Relaxed structures from a DFT study of O on S's site in free-standing monolayer PdS2 (pentagonal)

They can include metastable forms and reference structures, such as a clean host or a free molecule. Learned potentials proposed many of the starting structures, and made any amorphous part.

A slab (OPd24S47, charge -1, net moment 1 μB), relaxed in HSE06:
72
Lattice="16.2796 11.0471 0 -16.2796 11.0471 0 0 0 17" pbc="T T F"
S 13.52 9.551 7.743
S -13.574 9.507 7.841
S -1.036 1.195 7.863
S -2.717 3.968 7.94
S 9.694 6.737 7.916
S 8.116 9.519 7.936
S 9.723 12.269 7.936
S -2.725 15.02 7.933
S -1.153 17.777 7.868
S 4.279 17.801 7.903
S 2.684 3.993 7.998
S -6.562 6.744 7.971
S -1.129 6.744 7.977
S 4.275 6.752 7.994
S -8.158 9.508 7.985
S -2.729 9.504 7.982
S 2.693 9.511 7.996
S -12.06 12.277 8.002
S -6.59 12.263 7.983
S -1.151 12.257 7.975
S 4.277 12.274 7.972
S -8.172 15.028 7.971
S 2.699 15.041 7.956
S 8.138 15.033 7.954
Pd -14.225 11.685 8.414
Pd -0.586 19.983 8.365
O 0.005 0.149 8.544
Pd -11.433 8.916 8.538
Pd 10.278 8.895 8.511
Pd 13.063 11.658 8.526
Pd -3.292 17.18 8.502
Pd 2.122 17.212 8.536
Pd -0.571 3.335 8.569
Pd 4.823 3.378 8.62
Pd -8.717 6.137 8.582
Pd -3.279 6.125 8.584
Pd 2.126 6.141 8.633
Pd 7.553 6.139 8.584
Pd -6.008 8.895 8.611
Pd -0.581 8.897 8.618
Pd 4.848 8.905 8.608
Pd -8.746 11.661 8.605
Pd -3.302 11.655 8.601
Pd 2.13 11.668 8.611
Pd 7.569 11.668 8.581
Pd -6.019 14.422 8.587
Pd -0.571 14.419 8.581
Pd 4.851 14.431 8.579
Pd 10.291 14.411 8.58
S -3.827 19.369 9.042
S 10.887 11.037 9.148
S -0.033 16.59 9.147
S 1.566 19.402 9.117
S 1.551 2.723 9.201
S -3.828 2.751 9.203
S -5.424 5.512 9.215
S -0.02 5.514 9.239
S 5.41 5.531 9.242
S -9.296 8.282 9.223
S -3.857 8.274 9.228
S 7.004 8.297 9.208
S -10.906 11.046 9.227
S -5.452 11.049 9.239
S -0.021 11.052 9.24
S 5.42 11.059 9.222
S -9.302 13.81 9.234
S -3.864 13.819 9.201
S 1.576 13.829 9.224
S 7.003 13.821 9.21
S -5.444 16.584 9.179
S 5.4 16.591 9.18
S 1.565 8.292 9.257

A slab (OPd24S47, charge +1, net moment 1 μB), relaxed in rev-vdW-DF2:
72
Lattice="16.3053 11.1023 0 -16.3053 11.1023 0 0 0 17" pbc="T T F"
S -13.604 9.566 7.716
S 13.518 9.552 7.833
S 4.301 17.872 7.831
S -1.069 1.154 7.896
S -2.715 3.968 7.897
S -6.571 6.777 7.889
S -1.123 6.777 7.921
S -8.175 9.563 7.882
S -2.729 9.564 7.904
S -12.074 12.335 7.937
S -6.593 12.342 7.923
S 9.735 12.327 7.931
S -1.135 12.365 7.949
S -2.737 15.135 7.916
S 2.696 15.131 7.945
S 8.144 15.103 7.917
S -1.137 17.965 7.927
S 2.688 4.012 7.969
S 4.288 6.786 7.984
S 9.72 6.792 7.957
S 2.698 9.567 7.992
S 8.13 9.557 7.97
S 4.293 12.333 7.961
S -8.186 15.112 7.95
Pd -14.232 11.719 8.379
Pd -0.59 20.13 8.381
O -0.022 0.04 8.55
Pd -3.284 6.15 8.533
Pd -8.731 6.168 8.54
Pd -11.462 8.941 8.465
Pd -6.018 8.939 8.542
Pd 2.138 17.313 8.533
Pd -0.556 3.313 8.562
Pd 4.833 3.382 8.611
Pd 2.128 6.16 8.632
Pd 7.567 6.165 8.621
Pd -0.583 8.944 8.593
Pd 4.854 8.946 8.639
Pd 10.294 8.949 8.609
Pd -8.757 11.717 8.556
Pd -3.299 11.728 8.562
Pd 2.133 11.733 8.625
Pd 7.577 11.721 8.607
Pd 13.067 11.695 8.559
Pd -6.02 14.498 8.583
Pd -0.582 14.536 8.586
Pd 4.856 14.504 8.581
Pd 10.306 14.484 8.568
Pd -3.29 17.3 8.582
S 1.559 19.524 9.058
S 1.575 2.708 9.219
S -3.828 2.759 9.216
S -5.442 5.546 9.197
S -0.036 5.51 9.221
S -9.315 8.329 9.171
S -3.859 8.312 9.186
S -10.922 11.075 9.193
S -5.458 11.097 9.207
S 10.876 11.111 9.232
S -9.308 13.862 9.246
S -3.857 13.888 9.219
S 7.017 13.889 9.236
S -5.442 16.656 9.236
S -0.008 16.718 9.219
S 5.41 16.676 9.19
S -3.839 19.455 9.23
S 5.413 5.539 9.279
S 1.562 8.325 9.278
S 7.014 8.325 9.284
S -0.03 11.112 9.25
S 5.421 11.112 9.279
S 1.57 13.907 9.253

A slab (OPd24S47), relaxed in rev-vdW-DF2:
72
Lattice="16.3053 11.1023 0 -16.3053 11.1023 0 0 0 17" pbc="T T F"
S -13.609 9.563 7.713
S 13.529 9.566 7.835
S 4.294 17.876 7.828
S -1.061 1.144 7.851
S -2.712 3.972 7.89
S -6.57 6.776 7.885
S -1.118 6.772 7.919
S 9.72 6.796 7.949
S -8.175 9.564 7.874
S -2.725 9.565 7.899
S -12.085 12.338 7.928
S -6.594 12.343 7.912
S 9.74 12.324 7.935
S -1.133 12.362 7.94
S -8.184 15.115 7.939
S -2.731 15.139 7.907
S 2.694 15.127 7.936
S 8.146 15.104 7.912
S -1.136 17.966 7.912
S 2.678 4.006 7.973
S 4.279 6.787 7.983
S 2.694 9.563 7.99
S 8.135 9.56 7.969
S 4.288 12.335 7.961
Pd -14.241 11.715 8.379
Pd -0.588 20.131 8.384
Pd -8.731 6.169 8.535
Pd -3.28 6.151 8.533
Pd -11.465 8.943 8.459
Pd -6.017 8.94 8.535
Pd -8.758 11.718 8.544
Pd 2.135 17.312 8.529
O -0.019 0.038 8.57
Pd -0.562 3.309 8.56
Pd 4.827 3.382 8.607
Pd 2.123 6.157 8.638
Pd 7.567 6.166 8.613
Pd -0.583 8.943 8.592
Pd 4.852 8.946 8.637
Pd 10.297 8.951 8.61
Pd -3.297 11.729 8.556
Pd 2.13 11.731 8.624
Pd 7.579 11.723 8.608
Pd 13.076 11.703 8.571
Pd -6.019 14.5 8.571
Pd -0.582 14.536 8.58
Pd 4.854 14.504 8.579
Pd 10.307 14.483 8.565
Pd -3.288 17.302 8.572
S 1.556 19.521 9.066
S 1.561 2.697 9.226
S -3.827 2.765 9.217
S -5.436 5.545 9.194
S -0.038 5.509 9.241
S -9.318 8.33 9.165
S -3.86 8.314 9.183
S -10.923 11.078 9.182
S -5.455 11.097 9.199
S 10.885 11.111 9.241
S -9.312 13.862 9.232
S -3.857 13.89 9.207
S 7.015 13.891 9.234
S -5.438 16.657 9.227
S -0.01 16.718 9.22
S 5.41 16.677 9.181
S -3.834 19.458 9.224
S 5.413 5.538 9.269
S 1.558 8.322 9.287
S 7.011 8.326 9.281
S -0.032 11.112 9.257
S 5.421 11.111 9.274
S 1.568 13.906 9.255

A slab (OPd24S47, charge -1, net moment 1 μB), relaxed in rev-vdW-DF2:
72
Lattice="16.3053 11.1023 0 -16.3053 11.1023 0 0 0 17" pbc="T T F"
S -13.607 9.564 7.693
S -1.073 1.158 7.805
S 13.519 9.579 7.764
S 4.294 17.886 7.819
S -2.721 3.972 7.858
S -6.567 6.778 7.858
S -1.118 6.769 7.912
S 9.715 6.791 7.93
S -8.17 9.568 7.862
S -2.726 9.556 7.879
S -6.585 12.347 7.879
S -1.136 12.345 7.923
S 9.736 12.321 7.921
S -12.064 12.356 7.935
S -8.189 15.122 7.945
S -2.736 15.121 7.862
S 2.694 15.117 7.926
S 8.143 15.103 7.897
S -1.152 17.946 7.868
S 2.679 4.01 7.993
S 4.285 6.794 8.034
S 2.695 9.556 8.016
S 8.125 9.565 7.976
S 4.29 12.336 7.985
Pd -0.601 20.12 8.326
Pd -11.451 8.956 8.444
Pd -14.234 11.722 8.351
O -0.026 0.046 8.488
Pd -0.574 3.314 8.533
Pd -3.284 6.148 8.512
Pd -8.728 6.171 8.514
Pd -6.015 8.94 8.514
Pd -8.747 11.722 8.536
Pd -3.3 11.718 8.531
Pd 13.07 11.71 8.532
Pd 10.305 14.482 8.544
Pd -3.297 17.284 8.521
Pd 2.127 17.308 8.494
Pd 4.842 3.39 8.62
Pd 7.568 6.173 8.628
Pd -0.587 8.936 8.589
Pd 10.293 8.948 8.581
Pd 2.128 11.729 8.634
Pd 7.578 11.729 8.616
Pd -6.021 14.5 8.552
Pd -0.585 14.519 8.557
Pd 4.86 14.509 8.579
Pd 2.124 6.159 8.665
Pd 4.857 8.953 8.672
S 1.553 19.529 9.025
S -3.83 19.453 9.145
S 1.548 2.696 9.216
S -3.828 2.766 9.191
S -5.441 5.543 9.172
S -0.046 5.502 9.23
S -9.305 8.332 9.153
S -3.861 8.309 9.163
S -10.908 11.084 9.172
S -5.462 11.098 9.181
S -0.04 11.106 9.246
S 10.885 11.104 9.224
S -9.299 13.864 9.245
S -3.858 13.883 9.171
S 1.568 13.91 9.248
S 7.021 13.902 9.235
S -5.448 16.654 9.218
S -0.022 16.706 9.163
S 5.413 16.686 9.162
S 5.423 5.543 9.307
S 1.553 8.324 9.307
S 7.02 8.331 9.303
S 5.427 11.121 9.299
